Relaxed structures: Fm-3m ScN(100) on Pnma Cd2GeAs4(001)

5 cells of ScN(100) on 1 of Cd2GeAs4(001), with [031] along [100]; the film is strained by +4.2% and +1.5% in the plane and −1.0% along its normal. The learned potential PET-MAD placed the film on the substrate, for up to three pairs of terminations. DFT then relaxed up to 6 Å on each side of the interface, with the rest of the substrate held and the rest of the film rigid, and the same atoms of each slab alone.

The interface (32 As, 16 Cd, 8 Ge, 50 N and 50 Sc atoms), relaxed in r2SCAN+rVV10:
156
Lattice="7.2303 0 0 0 7.4164 0 0 0 60.48" pbc="T T F"
As 0.278 3.783 7.218
As 0.272 7.347 7.215
Cd 2.626 0.001 8.351
Cd 2.626 3.703 8.361
Ge 6.765 1.857 8.524
As 6.484 5.564 8.562
As 4.38 1.853 9.096
As 2.921 5.564 10.267
As 0.808 1.851 10.642
Ge 0.538 5.564 10.674
Cd 4.308 0.211 11.296
Cd 4.314 3.505 11.294
As 6.898 0.083 11.871
As 6.901 3.625 11.868
As 3.29 0.098 13.749
As 3.29 3.61 13.749
Cd 0.666 0.19 14.322
Cd 0.666 3.518 14.322
Ge 4.191 5.562 14.925
As 4.443 1.854 14.996
As 6.555 5.562 15.464
As 0.675 1.854 16.49
Ge 3.039 1.854 17.03
As 2.787 5.562 16.959
Cd 6.564 3.898 17.633
Cd 6.564 7.226 17.633
As 3.94 3.806 18.205
As 3.94 7.318 18.205
As 0.325 3.806 20.114
As 0.325 7.318 20.114
Cd 2.949 3.898 20.687
Cd 2.949 7.226 20.687
Ge 6.654 1.854 21.29
As 6.402 5.562 21.361
As 4.29 1.854 21.829
As 2.94 5.562 22.855
As 0.828 1.854 23.324
Ge 0.576 5.562 23.395
Cd 4.281 0.19 23.998
Cd 4.281 3.518 23.998
As 6.905 0.098 24.57
As 6.905 3.61 24.57
As 3.267 3.65 26.41
As 3.278 0.107 26.454
Cd 0.657 3.457 27.037
Cd 0.65 0.091 27.1
As 4.451 1.901 27.603
Ge 4.24 5.561 27.601
As 6.59 5.437 28.278
As 0.744 2.033 29.328
As 2.817 5.568 29.586
Ge 3.15 1.898 29.661
Cd 6.418 0.025 30.012
As 3.938 7.352 30.788
Cd 6.707 3.902 30.887
As 3.846 3.816 30.966
N 7.219 3.945 33.232
Sc 2.215 3.19 33.386
Sc 3.573 0.235 33.482
N 1.435 0.955 33.476
Sc 6.483 1.641 33.469
N 4.352 2.365 33.512
Sc 5.03 4.739 33.454
N 2.875 5.454 33.54
Sc 0.754 6.198 33.477
N 5.837 6.88 33.483
Sc 1.452 0.998 35.623
N 6.521 1.728 35.596
Sc 4.339 2.448 35.61
N 2.152 3.192 35.586
Sc 0.003 3.931 35.618
N 5.082 4.672 35.598
Sc 2.882 5.414 35.626
N 0.713 6.129 35.609
Sc 5.779 6.884 35.631
N 3.618 0.225 35.655
Sc 3.615 0.225 37.832
N 1.441 0.963 37.836
Sc 6.508 1.704 37.835
N 4.341 2.457 37.843
Sc 2.176 3.197 37.834
N 0.001 3.928 37.805
Sc 5.057 4.664 37.836
Sc 0.724 6.163 37.833
N 5.795 6.902 37.836
N 2.894 5.404 37.85
N 3.617 0.223 40.04
Sc 1.448 0.965 40.04
N 6.509 1.706 40.04
Sc 4.34 2.448 40.04
N 2.171 3.19 40.04
Sc 0.002 3.931 40.04
N 5.063 4.673 40.04
Sc 2.894 5.415 40.04
N 0.725 6.156 40.04
Sc 5.786 6.898 40.04
Sc 3.617 0.223 42.269
N 1.448 0.965 42.269
Sc 6.509 1.706 42.269
N 4.34 2.448 42.269
Sc 2.171 3.19 42.269
N 0.002 3.931 42.269
Sc 5.063 4.673 42.269
N 2.894 5.415 42.269
Sc 0.725 6.156 42.269
N 5.786 6.898 42.269
N 3.617 0.223 44.498
Sc 1.448 0.965 44.498
N 6.509 1.706 44.498
Sc 4.34 2.448 44.498
N 2.171 3.19 44.498
Sc 0.002 3.931 44.498
N 5.063 4.673 44.498
Sc 2.894 5.415 44.498
N 0.725 6.156 44.498
Sc 5.786 6.898 44.498
Sc 3.617 0.223 46.728
N 1.448 0.965 46.728
Sc 6.509 1.706 46.728
N 4.34 2.448 46.728
Sc 2.171 3.19 46.728
N 0.002 3.931 46.728
Sc 5.063 4.673 46.728
N 2.894 5.415 46.728
Sc 0.725 6.156 46.728
N 5.786 6.898 46.728
N 3.617 0.223 48.957
Sc 1.448 0.965 48.957
N 6.509 1.706 48.957
Sc 4.34 2.448 48.957
N 2.171 3.19 48.957
Sc 0.002 3.931 48.957
N 5.063 4.673 48.957
Sc 2.894 5.415 48.957
N 0.725 6.156 48.957
Sc 5.786 6.898 48.957
Sc 3.619 0.223 51.157
N 1.447 0.963 51.172
Sc 6.512 1.707 51.157
N 4.339 2.446 51.172
Sc 2.174 3.19 51.157
N 0.001 3.93 51.172
Sc 5.066 4.673 51.157
N 2.893 5.413 51.172
Sc 0.727 6.157 51.157
N 5.785 6.896 51.172
N 3.616 0.221 53.323
Sc 1.448 0.962 53.292
N 6.508 1.705 53.323
Sc 4.34 2.446 53.292
N 2.17 3.188 53.323
Sc 0.002 3.929 53.292
N 5.062 4.671 53.323
Sc 2.894 5.412 53.292
N 0.724 6.155 53.323
Sc 5.787 6.896 53.292

The strained slab of Fm-3m ScN(100) alone (50 N and 50 Sc atoms), relaxed in r2SCAN+rVV10:
100
Lattice="7.2303 0 0 0 7.4164 0 0 0 33.6" pbc="T T F"
Sc 3.628 0.214 6.875
N 1.459 0.958 6.864
Sc 6.52 1.697 6.875
N 4.351 2.441 6.864
Sc 2.182 3.181 6.875
N 0.013 3.924 6.864
Sc 5.074 4.664 6.875
N 2.905 5.407 6.864
Sc 0.736 6.147 6.875
N 5.797 6.891 6.864
N 3.628 0.215 9.008
Sc 1.459 0.956 9.015
N 6.52 1.698 9.008
Sc 4.351 2.439 9.015
N 2.182 3.182 9.008
Sc 0.013 3.923 9.015
N 5.074 4.665 9.008
Sc 2.905 5.406 9.015
N 0.736 6.148 9.008
Sc 5.797 6.889 9.015
Sc 3.628 0.214 11.233
N 1.459 0.957 11.233
Sc 6.52 1.697 11.233
N 4.351 2.44 11.233
Sc 2.182 3.181 11.233
N 0.013 3.924 11.233
Sc 5.074 4.664 11.233
N 2.905 5.407 11.233
Sc 0.736 6.147 11.233
N 5.797 6.89 11.233
N 3.628 0.215 13.438
Sc 1.459 0.957 13.438
N 6.52 1.698 13.438
Sc 4.351 2.44 13.438
N 2.182 3.181 13.438
Sc 0.013 3.923 13.438
N 5.074 4.665 13.438
Sc 2.905 5.406 13.438
N 0.736 6.148 13.438
Sc 5.797 6.89 13.438
Sc 3.628 0.215 15.667
N 1.459 0.957 15.667
Sc 6.52 1.698 15.667
N 4.351 2.44 15.667
Sc 2.182 3.181 15.667
N 0.013 3.923 15.667
Sc 5.074 4.665 15.667
N 2.905 5.406 15.667
Sc 0.736 6.148 15.667
N 5.797 6.89 15.667
N 3.628 0.215 17.897
Sc 1.459 0.957 17.897
N 6.52 1.698 17.897
Sc 4.351 2.44 17.897
N 2.182 3.181 17.897
Sc 0.013 3.923 17.897
N 5.074 4.665 17.897
Sc 2.905 5.406 17.897
N 0.736 6.148 17.897
Sc 5.797 6.89 17.897
Sc 3.628 0.215 20.126
N 1.459 0.957 20.126
Sc 6.52 1.698 20.126
N 4.351 2.44 20.126
Sc 2.182 3.181 20.126
N 0.013 3.923 20.126
Sc 5.074 4.665 20.126
N 2.905 5.406 20.126
Sc 0.736 6.148 20.126
N 5.797 6.89 20.126
N 3.628 0.215 22.355
Sc 1.459 0.957 22.355
N 6.52 1.698 22.355
Sc 4.351 2.44 22.355
N 2.182 3.181 22.355
Sc 0.013 3.923 22.355
N 5.074 4.665 22.355
Sc 2.905 5.406 22.355
N 0.736 6.148 22.355
Sc 5.797 6.89 22.355
Sc 3.631 0.215 24.555
N 1.458 0.955 24.57
Sc 6.523 1.698 24.555
N 4.35 2.438 24.57
Sc 2.185 3.182 24.555
N 0.012 3.921 24.57
Sc 5.077 4.665 24.555
N 2.904 5.405 24.57
Sc 0.739 6.148 24.555
N 5.796 6.888 24.57
N 3.627 0.213 26.721
Sc 1.459 0.954 26.69
N 6.52 1.696 26.721
Sc 4.352 2.437 26.69
N 2.181 3.18 26.721
Sc 0.013 3.921 26.69
N 5.074 4.663 26.721
Sc 2.905 5.404 26.69
N 0.735 6.146 26.721
Sc 5.798 6.887 26.69
